Relaxed surfaces of La2Hf2O7 (Fd-3m)

Miller indices refer to the conventional cell with roughly a = 10.8 Å. A slab's termination, or an adsorbate's site, needn't be the most stable one. Unless it was free, the lattice is the bulk crystal's, which may come from another functional.

A (110) slab (8 Hf, 8 La and 28 O atoms), relaxed in r2SCAN+rVV10 with the first 12 atoms held:
44
Lattice="7.5978 0 0 0 10.7449 0 0 0 23.9173" pbc="T T F"
O 4.139 1.343 11.619
O 7.258 1.343 11.619
O 0.34 9.402 11.619
O 3.459 9.402 11.619
La 1.899 2.686 11.959
Hf 5.698 2.686 11.959
Hf 1.899 8.059 11.959
La 5.698 8.059 11.959
O 4.139 4.029 12.298
O 7.258 4.029 12.298
O 0.34 6.716 12.298
O 3.459 6.716 12.298
O 0.204 6.829 7.958
O 3.595 6.829 7.958
La 5.698 8.245 8.179
Hf 1.899 7.931 8.304
O 0.43 9.46 8.561
O 3.369 9.46 8.561
O 5.698 10.149 9.869
La 3.822 5.364 9.964
La 7.575 5.364 9.964
O 5.698 6.928 9.969
O 1.899 0.848 10.118
O 5.698 3.807 10.137
O 1.899 7.219 10.097
O 1.899 4.178 10.195
Hf 0.098 10.655 10.16
Hf 3.701 10.655 10.16
O 5.698 9.55 13.722
O 5.698 1.847 13.82
Hf 3.897 5.282 13.758
Hf 7.5 5.282 13.758
O 5.698 6.221 13.799
O 1.899 9.179 13.78
O 1.899 1.555 13.948
O 1.899 4.777 14.049
La 0.023 10.737 13.954
La 3.776 10.737 13.954
O 4.229 4.087 15.356
O 7.168 4.087 15.356
Hf 5.698 2.559 15.614
La 1.899 2.873 15.739
O 4.003 1.457 15.96
O 7.394 1.457 15.96

A (110) slab with H2O added as an adsorbate (2 H, 8 Hf, 8 La and 29 O atoms), relaxed in r2SCAN+rVV10 with the first 28 atoms held:
47
Lattice="7.5978 0 0 0 10.7449 0 0 0 23.9173" pbc="T T F"
O 0.204 6.829 6.708
O 3.595 6.829 6.708
La 5.698 8.245 6.929
Hf 1.899 7.931 7.054
O 0.43 9.46 7.311
O 3.369 9.46 7.311
O 5.698 10.149 8.619
La 3.822 5.364 8.714
La 7.575 5.364 8.714
O 5.698 6.928 8.719
O 1.899 7.219 8.847
O 1.899 0.848 8.868
O 5.698 3.807 8.887
O 1.899 4.178 8.945
Hf 0.098 10.655 8.91
Hf 3.701 10.655 8.91
O 4.139 1.343 10.369
O 7.258 1.343 10.369
O 0.34 9.402 10.369
O 3.459 9.402 10.369
La 1.899 2.686 10.709
Hf 5.698 2.686 10.709
Hf 1.899 8.059 10.709
La 5.698 8.059 10.709
O 4.139 4.029 11.048
O 7.258 4.029 11.048
O 0.34 6.716 11.048
O 3.459 6.716 11.048
Hf 3.847 5.259 12.502
O 5.672 6.148 12.512
O 5.684 9.564 12.477
O 5.681 1.849 12.589
O 1.914 4.409 12.619
Hf 7.55 5.362 12.602
La 3.838 0.088 12.735
La 7.532 0.099 12.707
O 1.89 1.441 12.697
O 1.895 9.039 12.679
H 1.608 8.277 13.268
O 1.015 6.808 13.779
O 4.201 4.111 14.144
O 7.183 4.086 14.165
Hf 5.695 2.613 14.379
La 1.881 2.889 14.44
O 7.346 1.439 14.693
O 4.02 1.456 14.7
H 0.86 6.784 14.727

A (110) slab with H2O added as an adsorbate (2 H, 8 Hf, 8 La and 29 O atoms), relaxed in r2SCAN+rVV10 with the first 28 atoms held:
47
Lattice="7.5978 0 0 0 10.7449 0 0 0 23.9173" pbc="T T F"
O 0.204 6.829 6.708
O 3.595 6.829 6.708
La 5.698 8.245 6.929
Hf 1.899 7.931 7.054
O 0.43 9.46 7.311
O 3.369 9.46 7.311
O 5.698 10.149 8.619
La 3.822 5.364 8.714
La 7.575 5.364 8.714
O 5.698 6.928 8.719
O 1.899 7.219 8.847
O 1.899 0.848 8.868
O 5.698 3.807 8.887
O 1.899 4.178 8.945
Hf 0.098 10.655 8.91
Hf 3.701 10.655 8.91
O 4.139 1.343 10.369
O 7.258 1.343 10.369
O 0.34 9.402 10.369
O 3.459 9.402 10.369
La 1.899 2.686 10.709
Hf 5.698 2.686 10.709
Hf 1.899 8.059 10.709
La 5.698 8.059 10.709
O 4.139 4.029 11.048
O 7.258 4.029 11.048
O 0.34 6.716 11.048
O 3.459 6.716 11.048
Hf 3.891 5.286 12.499
Hf 7.505 5.286 12.499
O 5.698 6.213 12.548
O 1.9 9.169 12.525
O 5.698 9.541 12.474
O 5.699 1.862 12.587
O 1.9 1.547 12.673
La 0.022 10.741 12.689
La 3.778 10.742 12.689
O 1.899 4.771 12.796
O 4.235 4.091 14.107
O 7.161 4.089 14.106
Hf 5.695 2.634 14.389
La 1.898 2.839 14.484
O 3.939 1.437 14.693
O 7.46 1.433 14.694
H 6.503 1.417 16.324
H 4.934 1.407 16.365
O 5.719 1.95 16.602

A (110) slab with H2O added as an adsorbate (2 H, 8 Hf, 8 La and 29 O atoms), relaxed in r2SCAN+rVV10 with the first 28 atoms held:
47
Lattice="7.5978 0 0 0 10.7449 0 0 0 23.9173" pbc="T T F"
O 0.204 6.829 6.708
O 3.595 6.829 6.708
La 5.698 8.245 6.929
Hf 1.899 7.931 7.054
O 0.43 9.46 7.311
O 3.369 9.46 7.311
O 5.698 10.149 8.619
La 3.822 5.364 8.714
La 7.575 5.364 8.714
O 5.698 6.928 8.719
O 1.899 7.219 8.847
O 1.899 0.848 8.868
O 5.698 3.807 8.887
O 1.899 4.178 8.945
Hf 0.098 10.655 8.91
Hf 3.701 10.655 8.91
O 4.139 1.343 10.369
O 7.258 1.343 10.369
O 0.34 9.402 10.369
O 3.459 9.402 10.369
La 1.899 2.686 10.709
Hf 5.698 2.686 10.709
Hf 1.899 8.059 10.709
La 5.698 8.059 10.709
O 4.139 4.029 11.048
O 7.258 4.029 11.048
O 0.34 6.716 11.048
O 3.459 6.716 11.048
Hf 3.91 5.307 12.496
Hf 7.511 5.271 12.518
O 1.897 9.178 12.527
O 5.679 9.554 12.453
O 5.701 1.844 12.564
O 5.714 6.227 12.568
O 1.868 1.573 12.719
La 0.012 10.727 12.698
La 3.753 10.74 12.689
O 1.918 4.872 12.821
O 7.182 4.006 14.067
O 4.225 4.11 14.12
Hf 5.688 2.547 14.355
La 2.091 2.955 14.529
O 3.972 1.479 14.68
O 7.164 1.241 14.798
H 0.328 1.511 15.925
O 1.046 1.97 16.6
H 1.383 1.308 17.208

A (110) slab with H2O added as an adsorbate (2 H, 8 Hf, 8 La and 29 O atoms), relaxed in r2SCAN+rVV10 with the first 28 atoms held:
47
Lattice="7.5978 0 0 0 10.7449 0 0 0 23.9173" pbc="T T F"
O 0.204 6.829 6.708
O 3.595 6.829 6.708
La 5.698 8.245 6.929
Hf 1.899 7.931 7.054
O 0.43 9.46 7.311
O 3.369 9.46 7.311
O 5.698 10.149 8.619
La 3.822 5.364 8.714
La 7.575 5.364 8.714
O 5.698 6.928 8.719
O 1.899 7.219 8.847
O 1.899 0.848 8.868
O 5.698 3.807 8.887
O 1.899 4.178 8.945
Hf 0.098 10.655 8.91
Hf 3.701 10.655 8.91
O 4.139 1.343 10.369
O 7.258 1.343 10.369
O 0.34 9.402 10.369
O 3.459 9.402 10.369
La 1.899 2.686 10.709
Hf 5.698 2.686 10.709
Hf 1.899 8.059 10.709
La 5.698 8.059 10.709
O 4.139 4.029 11.048
O 7.258 4.029 11.048
O 0.34 6.716 11.048
O 3.459 6.716 11.048
O 5.683 9.564 12.438
Hf 3.904 5.318 12.491
Hf 7.512 5.274 12.52
O 1.892 9.172 12.52
O 5.722 1.854 12.577
O 5.713 6.233 12.57
La 0.037 10.696 12.64
La 3.754 0.012 12.705
O 1.84 1.55 12.709
O 1.918 4.934 12.842
O 7.184 3.98 14.042
O 4.243 4.128 14.125
Hf 5.625 2.604 14.343
La 2.049 2.977 14.592
O 3.983 1.474 14.651
O 7.112 1.191 14.855
H 0.048 1.349 15.669
O 1.226 2.338 16.583
H 1.375 2.093 17.497
